Relaxed structures from a DFT study of an N vacancy near the interface of Si3N4 on the polar faces of GaN

They can include metastable forms and reference structures, such as a clean host or a free molecule. Learned potentials proposed many of the starting structures, and made any amorphous part.

A periodic cell (Ga150H42N291Si100, charge +3), relaxed in HSE06:
583
Lattice="11.0371 11.4701 0 -11.9201 11.4701 0 -0.2932 -0.2245 23.9293" pbc="T T T"
H -4.247 10.296 0.016
H 7.242 10.377 0.017
N -1.762 12.703 0.44
N 9.72 12.709 0.442
N 0.024 6.629 0.538
N -0.409 18.099 0.536
N -2.298 4.407 0.68
N -2.734 15.872 0.679
N 0.758 3.568 0.83
N 2.146 8.857 0.824
N -0.95 9.636 0.781
N -7.176 11.089 0.771
N 4.303 11.104 0.771
N -4.925 13.434 0.823
N 6.55 13.447 0.824
N -8.083 14.185 0.832
N 3.396 14.191 0.831
N 0.32 15.037 0.828
N -5.783 16.447 0.753
N 5.688 16.457 0.753
N 1.724 20.33 0.828
N -1.382 21.11 0.786
N 3.041 5.774 0.92
N -3.179 7.358 0.92
N -6.216 8.081 0.89
N 5.265 8.085 0.93
N -10.235 11.905 0.863
N 1.239 11.907 0.869
N 2.615 17.249 0.881
N -3.599 18.819 0.923
N -4.067 10.401 1.002
N 7.423 10.431 1.008
Ga -3.176 13.965 1.236
Ga 8.3 13.978 1.237
Ga 0.403 1.684 1.346
Ga 4.755 6.225 1.339
Ga -1.356 7.839 1.336
Ga -2.259 10.975 1.302
Ga 9.247 10.99 1.302
Ga -0.048 13.159 1.349
Ga -1.762 19.309 1.336
Ga -0.536 4.876 1.403
Ga -3.638 5.564 1.445
Ga 1.755 7.031 1.356
Ga 3.879 9.372 1.433
Ga 0.816 10.191 1.378
Ga -5.396 11.734 1.436
Ga 6.081 11.761 1.441
Ga -8.541 12.367 1.441
Ga 2.926 12.392 1.437
Ga -6.234 14.632 1.391
Ga 5.244 14.659 1.395
Ga -0.965 16.346 1.402
Ga -4.064 17.02 1.442
Ga 4.313 17.736 1.404
Ga 1.343 18.503 1.352
Ga 0.404 21.653 1.383
Ga 2.569 4.06 1.455
Ga 7.052 8.639 1.489
Ga -7.562 9.338 1.484
Ga 2.136 15.558 1.453
Ga -4.484 8.614 1.552
N 0.353 1.743 3.331
N -0.515 4.834 3.331
N -1.378 7.847 3.306
N -2.265 10.94 3.289
N 9.221 10.939 3.295
N -0.092 13.216 3.334
N -3.124 13.977 3.266
N 8.354 13.977 3.267
N -0.956 16.305 3.33
N 1.25 18.564 3.344
N -1.813 19.319 3.308
N 2.564 3.996 3.408
N -3.606 5.551 3.37
N 4.808 6.3 3.399
N 1.683 7.093 3.355
N -7.572 9.365 3.406
N 3.893 9.374 3.409
N 0.806 10.125 3.361
N -5.392 11.663 3.395
N 6.088 11.667 3.405
N -8.445 12.418 3.4
N 3.03 12.422 3.401
N -6.271 14.732 3.365
N 5.209 14.736 3.364
N 2.123 15.474 3.4
N -4.048 17.021 3.375
N 4.374 17.79 3.379
N 0.372 21.593 3.361
N -4.479 8.613 3.458
N 7.014 8.62 3.457
Ga 5.231 8.084 3.636
Ga 2.994 5.795 3.944
Ga -4.904 13.455 3.933
Ga 6.57 13.484 3.944
Ga -1.387 1.249 3.977
Ga 0.787 3.507 3.982
Ga -2.275 4.274 3.972
Ga -0.074 6.599 4.011
Ga -3.137 7.334 4.008
Ga 2.088 8.859 4
Ga -0.968 9.647 3.96
Ga -4.029 10.424 3.997
Ga 7.467 10.457 3.978
Ga -7.136 11.153 4.048
Ga 4.342 11.186 4.033
Ga -10.238 11.922 3.972
Ga 1.23 11.93 3.967
Ga -1.833 12.705 3.983
Ga -8.023 14.195 4.018
Ga 3.457 14.22 4.012
Ga 0.36 14.982 3.989
Ga -2.7 15.729 3.972
Ga -5.801 16.477 3.998
Ga 5.659 16.507 4.012
Ga 2.585 17.28 3.965
Ga -0.482 18.066 4.001
Ga -3.547 18.789 3.986
Ga 1.683 20.332 4.015
Ga -1.382 21.12 3.967
Ga -6.252 8.084 4.051
N -1.387 1.24 5.945
N 0.789 3.51 5.943
N -2.27 4.278 5.927
N 3.001 5.805 5.93
N -0.973 9.641 5.925
N 7.459 10.438 5.942
N -4.902 13.442 5.915
N 6.562 13.454 5.925
N 0.367 14.978 5.947
N -2.708 15.746 5.928
N -5.79 16.491 5.95
N 2.583 17.276 5.936
N -3.564 18.798 5.94
N -1.397 21.117 5.935
N -0.068 6.583 5.961
N -3.14 7.341 5.952
N -6.254 8.095 5.986
N -9.35 8.875 5.965
N 2.108 8.864 5.957
N -4.029 10.408 5.951
N -7.138 11.159 5.994
N 4.351 11.17 5.985
N -10.237 11.93 5.953
N 1.246 11.923 5.955
N -1.828 12.689 5.95
N -8.02 14.216 5.976
N 3.462 14.228 5.967
N 5.673 16.503 5.955
N -0.494 18.039 5.951
Ga 0.38 1.729 6.624
Ga -2.721 2.506 6.586
Ga 2.529 3.966 6.603
Ga -0.517 4.789 6.593
Ga -3.601 5.556 6.564
Ga -6.694 6.301 6.597
Ga 1.683 7.075 6.616
Ga -1.393 7.872 6.604
Ga -4.48 8.62 6.576
Ga -7.583 9.367 6.611
Ga -10.656 10.152 6.62
Ga 0.731 10.176 6.625
Ga -2.283 10.912 6.611
Ga 9.272 10.958 6.617
Ga -5.362 11.66 6.597
Ga 6.124 11.705 6.621
Ga -8.477 12.42 6.621
Ga 2.972 12.503 6.626
Ga -0.072 13.208 6.622
Ga -3.152 13.954 6.584
Ga -6.233 14.636 6.595
Ga 5.234 14.726 6.591
Ga 2.13 15.509 6.597
Ga -0.935 16.25 6.592
Ga -4.018 17.003 6.585
Ga 1.288 18.554 6.591
Ga -1.74 19.337 6.606
Ga 4.681 5.901 6.72
Ga 7.399 8.739 6.695
Ga 3.595 9.652 6.743
N -2.722 2.495 8.535
N -0.488 4.788 8.54
N -3.601 5.563 8.498
N -6.693 6.286 8.542
N 4.785 6.277 8.545
N 1.714 7.086 8.542
N -1.373 7.903 8.549
N -4.485 8.626 8.517
N 6.997 8.624 8.513
N -7.59 9.355 8.547
N -3.164 13.965 8.533
N -6.254 14.707 8.537
N 5.223 14.705 8.539
N -0.929 16.258 8.538
N -4.041 17.03 8.505
N 1.274 18.556 8.53
N -1.817 19.371 8.545
N 0.386 1.726 8.591
N 2.576 4.019 8.552
N 3.886 9.358 8.555
N -10.668 10.145 8.586
N 0.815 10.142 8.584
N -2.267 10.907 8.568
N 9.209 10.905 8.567
N -5.374 11.663 8.556
N 6.105 11.664 8.565
N -8.476 12.435 8.572
N 3.005 12.43 8.571
N -0.054 13.195 8.59
N 2.134 15.487 8.552
Ga -2.279 4.302 9.134
Ga -3.153 7.352 9.126
Ga -6.247 8.08 9.143
Ga 5.23 8.076 9.138
Ga -2.702 15.755 9.139
Ga -0.486 18.062 9.148
Ga -1.393 1.235 9.205
Ga -5.354 5.02 9.163
Ga 2.973 5.788 9.24
Ga -0.075 6.594 9.15
Ga -9.343 8.856 9.226
Ga -4.04 10.392 9.195
Ga 7.448 10.432 9.231
Ga -7.161 11.135 9.181
Ga 4.329 11.175 9.22
Ga -1.836 12.692 9.199
Ga -4.923 13.436 9.198
Ga 6.552 13.466 9.2
Ga -8.026 14.209 9.227
Ga 3.455 14.231 9.226
Ga 0.394 14.982 9.246
Ga -5.763 16.456 9.198
Ga 2.574 17.27 9.203
Ga -3.56 18.791 9.157
Ga 0.822 3.509 9.251
Ga 2.093 8.845 9.265
Ga -0.948 9.677 9.298
Ga -10.214 11.907 9.285
Ga 1.256 11.913 9.29
Ga -1.368 21.151 9.301
N -3.135 7.372 11.036
N -3.58 18.843 11.046
N -1.42 1.237 11.136
N -2.28 4.336 11.052
N -5.338 4.977 11.109
N -0.059 6.63 11.062
N -6.234 8.041 11.076
N 5.244 8.041 11.054
N -7.2 11.087 11.112
N 4.281 11.084 11.128
N -1.859 12.709 11.133
N -2.723 15.808 11.054
N -5.779 16.448 11.121
N 2.562 17.269 11.144
N -0.505 18.101 11.059
N 0.829 3.526 11.236
N 3.005 5.8 11.157
N -9.335 8.829 11.176
N 2.146 8.827 11.191
N -4.05 10.391 11.16
N 7.426 10.391 11.171
N -4.929 13.43 11.155
N 6.55 13.429 11.157
N -8.024 14.224 11.171
N 3.454 14.219 11.171
N 0.387 14.995 11.234
N -0.927 9.738 11.319
N -10.208 11.891 11.254
N 1.271 11.888 11.253
N -1.372 21.209 11.319
Ga -2.704 2.564 11.707
Ga -0.521 4.862 11.665
Ga -3.61 5.619 11.723
Ga -6.681 6.247 11.712
Ga 4.797 6.244 11.723
Ga -1.394 7.891 11.742
Ga -4.483 8.581 11.71
Ga 6.996 8.581 11.719
Ga -5.446 11.621 11.724
Ga 6.035 11.636 11.742
Ga -3.146 14.029 11.707
Ga -0.957 16.333 11.664
Ga -4.044 17.084 11.739
Ga -1.822 19.364 11.747
Ga 1.665 7.045 11.839
Ga -7.547 9.274 11.755
Ga 3.931 9.274 11.771
Ga -0.092 13.179 11.848
Ga -6.257 14.671 11.797
Ga 5.222 14.685 11.788
Ga 1.234 18.519 11.823
Ga 0.354 1.705 11.85
Ga 2.603 4.039 11.94
Ga -2.357 11 11.88
Ga 9.131 11.002 11.895
Ga -8.436 12.421 11.866
Ga 3.034 12.433 11.877
Ga 2.163 15.522 11.931
Ga -10.544 10.099 12.018
Ga 0.921 10.103 12.027
H 0.212 1.513 13.391
H -8.211 12.573 13.442
H 3.253 12.56 13.449
H -0.222 12.977 13.389
N -2.53 2.947 13.552
N -0.68 5.192 13.591
N -3.392 5.767 13.633
N -6.46 6.088 13.603
N 5.018 6.089 13.607
N -1.485 7.808 13.632
N -4.497 8.268 13.594
N 6.98 8.263 13.594
N -5.809 11.486 13.555
N 5.668 11.486 13.566
N -2.972 14.417 13.552
N -1.121 16.662 13.59
N -3.833 17.235 13.64
N -1.927 19.278 13.633
N 1.396 7.126 13.747
N -7.422 8.67 13.74
N 4.061 8.67 13.739
N 0.955 18.598 13.739
N 2.952 4.275 13.804
N 2.511 15.742 13.801
N -2.888 11.463 13.936
N 8.592 11.461 13.939
N -6.339 14.594 13.875
N 5.139 14.591 13.876
H -0.015 4.529 14.018
N -9.914 9.81 13.955
N 1.567 9.809 13.958
H -0.456 15.999 14.017
Si -2.322 4.568 14.086
H -7.214 9.602 14.129
H 4.267 9.6 14.133
H -5.37 14.85 14.095
H 6.108 14.85 14.092
Si -2.76 16.035 14.089
Si -3.081 7.408 14.156
Si -5.984 7.598 14.197
Si 5.496 7.596 14.206
Si -3.519 18.877 14.16
Si -0.224 6.829 14.274
Si -0.66 18.299 14.271
Si -7.366 16.106 14.37
Si 4.112 16.11 14.366
H 0.461 2.65 14.472
Si 2.38 8.332 14.49
H -2.15 10.969 14.489
H 9.331 10.972 14.497
H 0.019 14.118 14.469
Si 1.941 19.803 14.484
Si -4.513 11.174 14.625
Si 6.968 11.179 14.634
Si -6.297 12.804 14.602
Si 5.185 12.811 14.611
Si -3.071 13.182 14.719
Si 8.41 13.188 14.721
N 0.559 3.399 15.158
N 0.118 14.866 15.157
Si 2.18 3.908 15.28
Si -10.577 10.595 15.254
Si 0.902 10.594 15.257
N -4.647 12.839 15.293
N 6.835 12.841 15.299
Si 1.74 15.377 15.276
N -10.389 12.272 15.508
N 1.09 12.27 15.509
N -2.268 4.317 15.748
N -0.799 10.643 15.676
N -1.242 22.116 15.675
N -8.546 14.211 15.849
N 2.934 14.208 15.847
N -2.709 15.785 15.751
N -1.364 1.834 15.909
N -5.785 7.642 15.905
N 5.695 7.643 15.909
N -3.011 7.849 15.858
N -4.888 10.168 15.925
N 6.592 10.168 15.93
N -7.253 11.937 15.906
N 4.227 11.936 15.909
N -1.807 13.302 15.907
N -3.453 19.321 15.86
N -0.391 6.78 16.017
N -0.833 18.249 16.015
N -7.214 16.299 16.096
N 4.263 16.299 16.093
Si -0.856 3.458 16.178
N -8.672 8.038 16.169
N 2.81 8.039 16.17
Si -1.296 14.925 16.177
Si -0.088 0.801 16.285
Si -0.531 12.269 16.284
Si -8.891 12.648 16.281
Si 2.587 12.648 16.282
H -2.438 5.099 16.366
N 1.952 5.253 16.407
Si -4.441 8.581 16.439
Si 7.039 8.583 16.445
H -2.872 16.569 16.367
N 1.509 16.721 16.403
Si -1.674 7.576 16.9
Si -7.1 7.925 16.9
Si 4.379 7.925 16.906
N -10.189 10.021 16.89
N 1.291 10.019 16.892
Si -6.202 10.861 16.92
Si 5.276 10.862 16.925
Si -2.113 19.046 16.901
Si -7.383 14.807 16.991
Si 4.095 14.809 16.989
H -5.5 13.521 17.073
H 5.981 13.524 17.078
Si 3.445 5.391 17.21
Si 0.494 5.747 17.159
Si 3.003 16.862 17.206
Si 0.053 17.216 17.157
Si -0.362 10.19 17.296
Si -0.803 21.662 17.295
N -7.232 9.575 17.52
N 4.248 9.574 17.525
N -0.405 4.211 17.618
Si -8.965 9.161 17.596
Si 2.514 9.162 17.601
N -0.846 15.68 17.617
N -6.229 13.82 17.723
N 5.248 13.821 17.725
H -4.668 6.046 17.845
H -5.11 17.517 17.847
N -1.174 8.907 17.937
N -9.327 12.825 17.925
N 2.15 12.824 17.926
N -1.616 20.379 17.935
N -0.139 0.307 18.002
N -0.578 11.777 18.002
N -2.076 6.425 18.091
N 4.064 6.696 18.105
N -2.518 17.897 18.092
N 3.621 18.167 18.101
N 3.503 4.001 18.209
N -4.393 8.763 18.151
N 7.084 8.763 18.156
N -5.071 11.584 18.172
N 6.404 11.584 18.178
N 3.059 15.472 18.205
H -9.871 12.083 18.336
H 1.592 12.087 18.33
N 0.606 6.744 18.59
N 0.162 18.214 18.587
H -3.171 13.61 18.667
H 8.303 13.611 18.677
Si -3.547 5.988 18.799
Si -3.988 17.458 18.798
Si -4.107 10.355 18.875
Si 7.371 10.357 18.88
Si -9.244 14.196 18.94
Si 2.235 14.197 18.937
N -1.823 2.205 19.121
Si -1.412 3.887 19.054
N -2.264 13.675 19.118
Si -1.853 15.356 19.052
Si -6.012 12.738 19.151
Si 5.463 12.743 19.155
N -3.118 4.423 19.341
N -9.366 8.844 19.329
N 2.115 8.844 19.335
N -3.56 15.893 19.34
Si -1.11 0.68 19.415
Si -0.91 6.51 19.375
Si -1.552 12.149 19.414
Si -1.35 17.98 19.376
N -2.497 10.668 19.496
N 8.98 10.668 19.498
Si -1.367 9.294 19.636
Si -1.808 20.764 19.634
Si -4.974 8.12 19.714
Si 6.504 8.118 19.717
Si 4.276 6.274 19.825
Si 3.837 17.745 19.821
Si 1.606 7.264 19.936
Si 1.166 18.733 19.931
N 1.304 3.028 19.968
N -6.937 11.398 19.953
N 4.543 11.394 19.961
N 0.867 14.498 19.969
N -0.544 4.977 20.081
N -8.106 13.758 20.126
N 3.383 13.757 20.115
N -0.986 16.446 20.079
N -3.978 6.857 20.249
N -6.49 16.371 20.189
N 4.99 16.371 20.178
N 2.566 5.859 20.274
N -1.578 7.771 20.319
N -6.581 7.922 20.268
N 4.897 7.921 20.274
N -4.835 9.748 20.314
N 6.643 9.746 20.319
N 2.125 17.328 20.269
N -4.421 18.324 20.251
N -2.024 19.242 20.318
Si -4.366 4.042 20.434
N -5.521 13.944 20.365
N 5.961 13.944 20.369
Si -4.808 15.508 20.43
N -9.778 11.785 20.502
N 1.703 11.786 20.505
Si 1.131 4.657 20.609
N -0.023 9.886 20.587
Si -9.757 10.059 20.57
Si 1.72 10.061 20.573
Si 0.692 16.128 20.607
N -0.465 21.355 20.585
Si -6.691 9.734 20.795
Si 4.786 9.731 20.799
Si -8.144 12.194 20.796
Si 3.335 12.2 20.793
Si -7.022 14.827 20.753
Si 4.459 14.831 20.752
Si 1.135 1.597 21.047
Si 0.694 13.068 21.047
N -0.484 0.932 21.136
H -0.381 10.698 21.102
N -0.925 12.403 21.134
H -0.822 22.166 21.102
Si -2.787 7.372 21.465
H 0.151 8.221 21.498
Si -3.228 18.838 21.465
N 0.256 18.831 21.546
H -0.289 19.691 21.495
N 0.699 7.364 21.553
N -8.335 9.884 21.664
N 3.143 9.881 21.674
Si -4.212 10.087 21.91
Si 7.268 10.079 21.912
N -3.547 11.745 22.146
N -4.115 4.3 22.173
N 7.934 11.737 22.152
N -4.552 15.766 22.171
N 0.779 4.829 22.323
N -3.275 8.739 22.327
N 8.194 8.726 22.339
N 0.337 16.297 22.32
N -1.934 6.024 22.362
N -5.943 10.143 22.399
N 5.536 10.136 22.411
H 7.122 12.296 22.428
N -7.4 15.098 22.416
N 4.075 15.104 22.41
N -2.375 17.493 22.363
Si -1.668 1.255 22.487
N 1.674 2.297 22.538
N -1.358 3.03 22.523
H -4.354 12.296 22.451
N -7.845 12.403 22.474
N 3.635 12.41 22.472
Si -2.111 12.724 22.487
N 1.235 13.767 22.537
N -1.797 14.499 22.522
H -5.989 6.124 22.558
H 5.488 6.119 22.576
Si -0.171 6.231 22.628
Si -0.606 17.702 22.629
Si -2.511 4.396 22.829
Si -2.944 15.861 22.826
Si -7.423 10.821 22.945
Si 4.057 10.833 22.937
Si -6.125 16.182 22.915
Si 5.344 16.195 22.926
Si 0.377 3.35 23.031
Si -8.495 13.868 23.034
Si 2.985 13.88 23.033
Si -0.061 14.82 23.032
H 1.893 8.63 23.731
H -1.319 9.393 23.691
H 1.488 20.109 23.737
H -1.743 20.868 23.696
H -3.524 7.298 23.84
H -6.468 7.913 23.802
H 5.014 7.926 23.839
H -3.923 18.742 23.838
